Relaxed structures: P63/mmc Mg(0001) on Cmcm Al2TiO5(010)

12 cells of Mg(0001) on 3 of Al2TiO5(010), with [1-210] along [001]; the film is strained by +2.3% and −1.0% in the plane and −0.2% along its normal. The learned potential PET-MAD placed the film on the substrate, for up to three pairs of terminations. DFT then relaxed up to 6 Å on each side of the interface, with the rest of the substrate held and the rest of the film rigid, and the same atoms of each slab alone.

The interface (Al48Mg60O120Ti24), relaxed in r2SCAN+rVV10:
252
Lattice="0 9.6411 0 -10.7704 0 0 0 0 43.2" pbc="T T F"
O -7.184 3.851 6.649
O -3.594 3.851 6.649
O -0.004 3.851 6.649
O -7.181 0.972 6.652
O -3.591 0.972 6.652
O -0.001 0.972 6.652
Ti -7.182 2.413 7.674
Ti -3.592 2.413 7.674
Ti -0.002 2.413 7.674
Al -7.181 5.256 7.726
Al -3.591 5.256 7.726
Al -0.001 5.256 7.726
Al -7.181 9.207 7.729
Al -3.59 9.207 7.729
Al 0 9.207 7.729
O -8.976 5.519 7.92
O -5.386 5.519 7.92
O -1.796 5.519 7.92
O -8.976 8.951 7.924
O -5.386 8.951 7.924
O -1.796 8.951 7.924
O -7.181 7.234 8.374
O -3.591 7.234 8.374
O -0.001 7.234 8.374
O -8.977 2.412 8.611
O -5.386 2.412 8.611
O -1.796 2.412 8.611
O -7.182 0.617 9.236
O -3.592 0.617 9.236
O -0.002 0.617 9.236
O -7.182 4.205 9.233
O -3.592 4.205 9.233
O -0.002 4.205 9.233
Ti -8.976 7.231 9.194
Ti -5.386 7.231 9.194
Ti -1.796 7.231 9.194
Al -8.977 0.648 9.605
Al -5.387 0.648 9.605
Al -1.797 0.648 9.605
Al -8.977 4.171 9.605
Al -5.387 4.171 9.605
Al -1.797 4.171 9.605
O -8.976 5.931 10.466
O -5.386 5.931 10.466
O -1.796 5.931 10.466
O -8.977 8.529 10.468
O -5.387 8.529 10.468
O -1.797 8.529 10.468
O -8.976 1.138 11.34
O -5.386 1.138 11.34
O -1.796 1.138 11.34
O -8.976 3.681 11.34
O -5.386 3.681 11.34
O -1.796 3.681 11.34
Al -8.975 5.361 12.214
Al -5.385 5.361 12.214
Al -1.795 5.361 12.214
Al -8.975 9.101 12.214
Al -5.385 9.101 12.214
Al -1.795 9.101 12.214
Ti -8.975 2.41 12.63
Ti -5.385 2.41 12.63
Ti -1.795 2.41 12.63
O -7.18 5.46 12.651
O -3.59 5.46 12.651
O 0 5.46 12.651
O -7.18 9.002 12.651
O -3.59 9.002 12.651
O 0 9.002 12.651
O -8.975 7.231 13.093
O -5.385 7.231 13.093
O -1.795 7.231 13.093
O -7.18 2.41 13.38
O -3.59 2.41 13.38
O 0 2.41 13.38
O -8.975 0.639 13.822
O -5.385 0.639 13.822
O -1.795 0.639 13.822
O -8.975 4.182 13.822
O -5.385 4.182 13.822
O -1.795 4.182 13.822
Ti -7.18 7.231 13.843
Ti -3.59 7.231 13.843
Ti 0 7.231 13.843
Al -7.18 0.54 14.259
Al -3.59 0.54 14.259
Al 0 0.54 14.259
Al -7.18 4.28 14.259
Al -3.59 4.28 14.259
Al 0 4.28 14.259
O -7.18 5.948 15.153
O -3.59 5.948 15.153
O 0 5.948 15.153
O -7.18 8.514 15.153
O -3.59 8.514 15.153
O 0 8.514 15.153
O -7.18 1.127 15.984
O -3.59 1.127 15.984
O 0 1.127 15.984
O -7.18 3.693 15.984
O -3.59 3.693 15.984
O 0 3.693 15.984
Al -7.18 5.361 16.878
Al -3.59 5.361 16.878
Al 0 5.361 16.878
Al -7.18 9.101 16.878
Al -3.59 9.101 16.878
Al 0 9.101 16.878
Ti -7.18 2.41 17.294
Ti -3.59 2.41 17.294
Ti 0 2.41 17.294
O -8.975 5.46 17.315
O -5.385 5.46 17.315
O -1.795 5.46 17.315
O -8.975 9.002 17.315
O -5.385 9.002 17.315
O -1.795 9.002 17.315
O -7.18 7.231 17.757
O -3.59 7.231 17.757
O 0 7.231 17.757
O -8.975 2.41 18.044
O -5.385 2.41 18.044
O -1.795 2.41 18.044
O -7.18 0.639 18.486
O -3.59 0.639 18.486
O 0 0.639 18.486
O -7.18 4.182 18.486
O -3.59 4.182 18.486
O 0 4.182 18.486
Ti -8.975 7.231 18.507
Ti -5.385 7.231 18.507
Ti -1.795 7.231 18.507
Al -8.975 0.54 18.922
Al -5.385 0.54 18.922
Al -1.795 0.54 18.922
Al -8.975 4.28 18.922
Al -5.385 4.28 18.922
Al -1.795 4.28 18.922
O -8.977 5.946 19.823
O -5.391 5.948 19.822
O -1.784 5.948 19.824
O -8.977 8.515 19.822
O -5.391 8.513 19.823
O -1.785 8.513 19.824
O -8.976 1.12 20.663
O -5.392 1.12 20.668
O -1.783 1.12 20.669
O -8.977 3.7 20.662
O -5.392 3.699 20.667
O -1.782 3.699 20.668
Al -8.977 5.36 21.522
Al -5.376 5.371 21.528
Al -1.796 5.368 21.53
Al -8.977 9.101 21.522
Al -5.375 9.089 21.528
Al -1.797 9.092 21.531
Ti -8.977 2.41 21.966
Ti -5.389 2.41 21.969
Ti -1.782 2.41 21.973
O -7.178 5.441 22.011
O -3.587 5.427 21.976
O 0.001 5.441 22.025
O -7.177 9.018 22.011
O -3.587 9.033 21.977
O 0.001 9.02 22.025
O -8.975 7.23 22.359
O -5.381 7.229 22.425
O -1.793 7.23 22.431
O -10.763 2.409 22.747
O -7.182 2.41 22.741
O -3.588 2.41 22.74
Ti -10.745 7.23 23.117
Ti -7.204 7.229 23.109
O -8.971 0.634 23.2
O -5.387 0.637 23.212
O -1.789 0.637 23.214
O -8.972 4.185 23.2
O -5.387 4.183 23.211
O -1.789 4.182 23.213
Ti -3.587 7.229 23.192
Al -3.587 4.316 23.55
Al -10.768 0.51 23.599
Al -7.177 0.506 23.575
Al -3.587 0.502 23.552
Al -10.769 4.309 23.6
Al -7.177 4.311 23.573
O -3.59 5.895 24.488
O -3.591 8.562 24.488
O -10.635 5.939 24.591
O -7.295 5.926 24.577
O -10.636 8.522 24.592
O -7.294 8.53 24.578
Mg -8.969 5.437 25.788
Mg -8.969 9.015 25.79
Mg -6.492 7.225 26.045
Mg -9.03 2.405 26.102
Mg -0.645 7.226 26.096
Mg -3.636 2.404 26.337
Mg -6.293 0.912 26.442
Mg -0.941 0.908 26.447
Mg -6.292 3.898 26.444
Mg -0.941 3.899 26.447
Mg -3.61 5.552 26.403
Mg -3.61 8.897 26.405
Mg -8.305 7.223 28.512
Mg -8.227 0.814 28.77
Mg -8.226 3.992 28.77
Mg -0.117 5.603 28.799
Mg -5.551 5.654 28.775
Mg -2.74 7.223 28.755
Mg -5.551 8.793 28.774
Mg -0.117 8.844 28.8
Mg -2.801 0.837 28.888
Mg -5.484 2.403 28.916
Mg -0.076 2.403 28.925
Mg -2.801 3.97 28.888
Mg -6.35 0.796 31.375
Mg -0.965 0.796 31.375
Mg -9.043 2.403 31.375
Mg -3.658 2.403 31.375
Mg -6.35 4.01 31.375
Mg -0.965 4.01 31.375
Mg -9.043 5.617 31.375
Mg -3.658 5.617 31.375
Mg -6.35 7.224 31.375
Mg -0.965 7.224 31.375
Mg -9.043 8.831 31.375
Mg -3.658 8.831 31.375
Mg -8.191 0.792 33.963
Mg -2.805 0.792 33.963
Mg -5.498 2.399 33.963
Mg -0.113 2.399 33.963
Mg -8.191 4.006 33.963
Mg -2.805 4.006 33.963
Mg -5.498 5.613 33.963
Mg -0.113 5.613 33.963
Mg -8.191 7.22 33.963
Mg -2.805 7.22 33.963
Mg -5.498 8.827 33.963
Mg -0.113 8.827 33.963
Mg -6.35 0.796 36.572
Mg -0.965 0.796 36.572
Mg -9.042 2.403 36.572
Mg -3.657 2.403 36.572
Mg -6.35 4.01 36.572
Mg -0.965 4.01 36.572
Mg -9.042 5.617 36.572
Mg -3.657 5.617 36.572
Mg -6.35 7.223 36.572
Mg -0.965 7.223 36.572
Mg -9.042 8.83 36.572
Mg -3.657 8.83 36.572

The strained slab of P63/mmc Mg(0001) alone (Mg60), relaxed in r2SCAN+rVV10:
60
Lattice="0 9.6411 0 -10.7704 0 0 0 0 24" pbc="T T F"
Mg -6.332 0.796 6.811
Mg -0.944 0.795 6.809
Mg -9.024 2.402 6.812
Mg -3.639 2.401 6.81
Mg -6.331 4.008 6.81
Mg -0.946 4.009 6.806
Mg -9.023 5.615 6.812
Mg -3.639 5.614 6.805
Mg -6.33 7.222 6.812
Mg -0.946 7.221 6.808
Mg -9.023 8.828 6.81
Mg -3.638 8.83 6.808
Mg -8.183 0.793 9.416
Mg -2.795 0.794 9.417
Mg -5.487 2.399 9.418
Mg -0.104 2.401 9.415
Mg -8.18 4.006 9.418
Mg -2.796 4.008 9.416
Mg -5.488 5.613 9.417
Mg -0.102 5.613 9.415
Mg -8.181 7.22 9.418
Mg -2.799 7.219 9.414
Mg -5.491 8.829 9.417
Mg -0.105 8.826 9.416
Mg -6.329 0.795 11.998
Mg -0.944 0.795 11.998
Mg -9.021 2.402 11.998
Mg -3.636 2.402 11.998
Mg -6.329 4.009 11.998
Mg -0.944 4.009 11.998
Mg -9.021 5.615 11.998
Mg -3.636 5.615 11.998
Mg -6.329 7.222 11.998
Mg -0.944 7.222 11.998
Mg -9.021 8.829 11.998
Mg -3.636 8.829 11.998
Mg -8.169 0.791 14.587
Mg -2.784 0.791 14.587
Mg -5.477 2.398 14.587
Mg -0.092 2.398 14.587
Mg -8.169 4.005 14.587
Mg -2.784 4.005 14.587
Mg -5.477 5.611 14.587
Mg -0.092 5.611 14.587
Mg -8.169 7.218 14.587
Mg -2.784 7.218 14.587
Mg -5.477 8.825 14.587
Mg -0.092 8.825 14.587
Mg -6.328 0.794 17.195
Mg -0.943 0.794 17.195
Mg -9.021 2.401 17.195
Mg -3.636 2.401 17.195
Mg -6.328 4.008 17.195
Mg -0.943 4.008 17.195
Mg -9.021 5.615 17.195
Mg -3.636 5.615 17.195
Mg -6.328 7.222 17.195
Mg -0.943 7.222 17.195
Mg -9.021 8.829 17.195
Mg -3.636 8.829 17.195
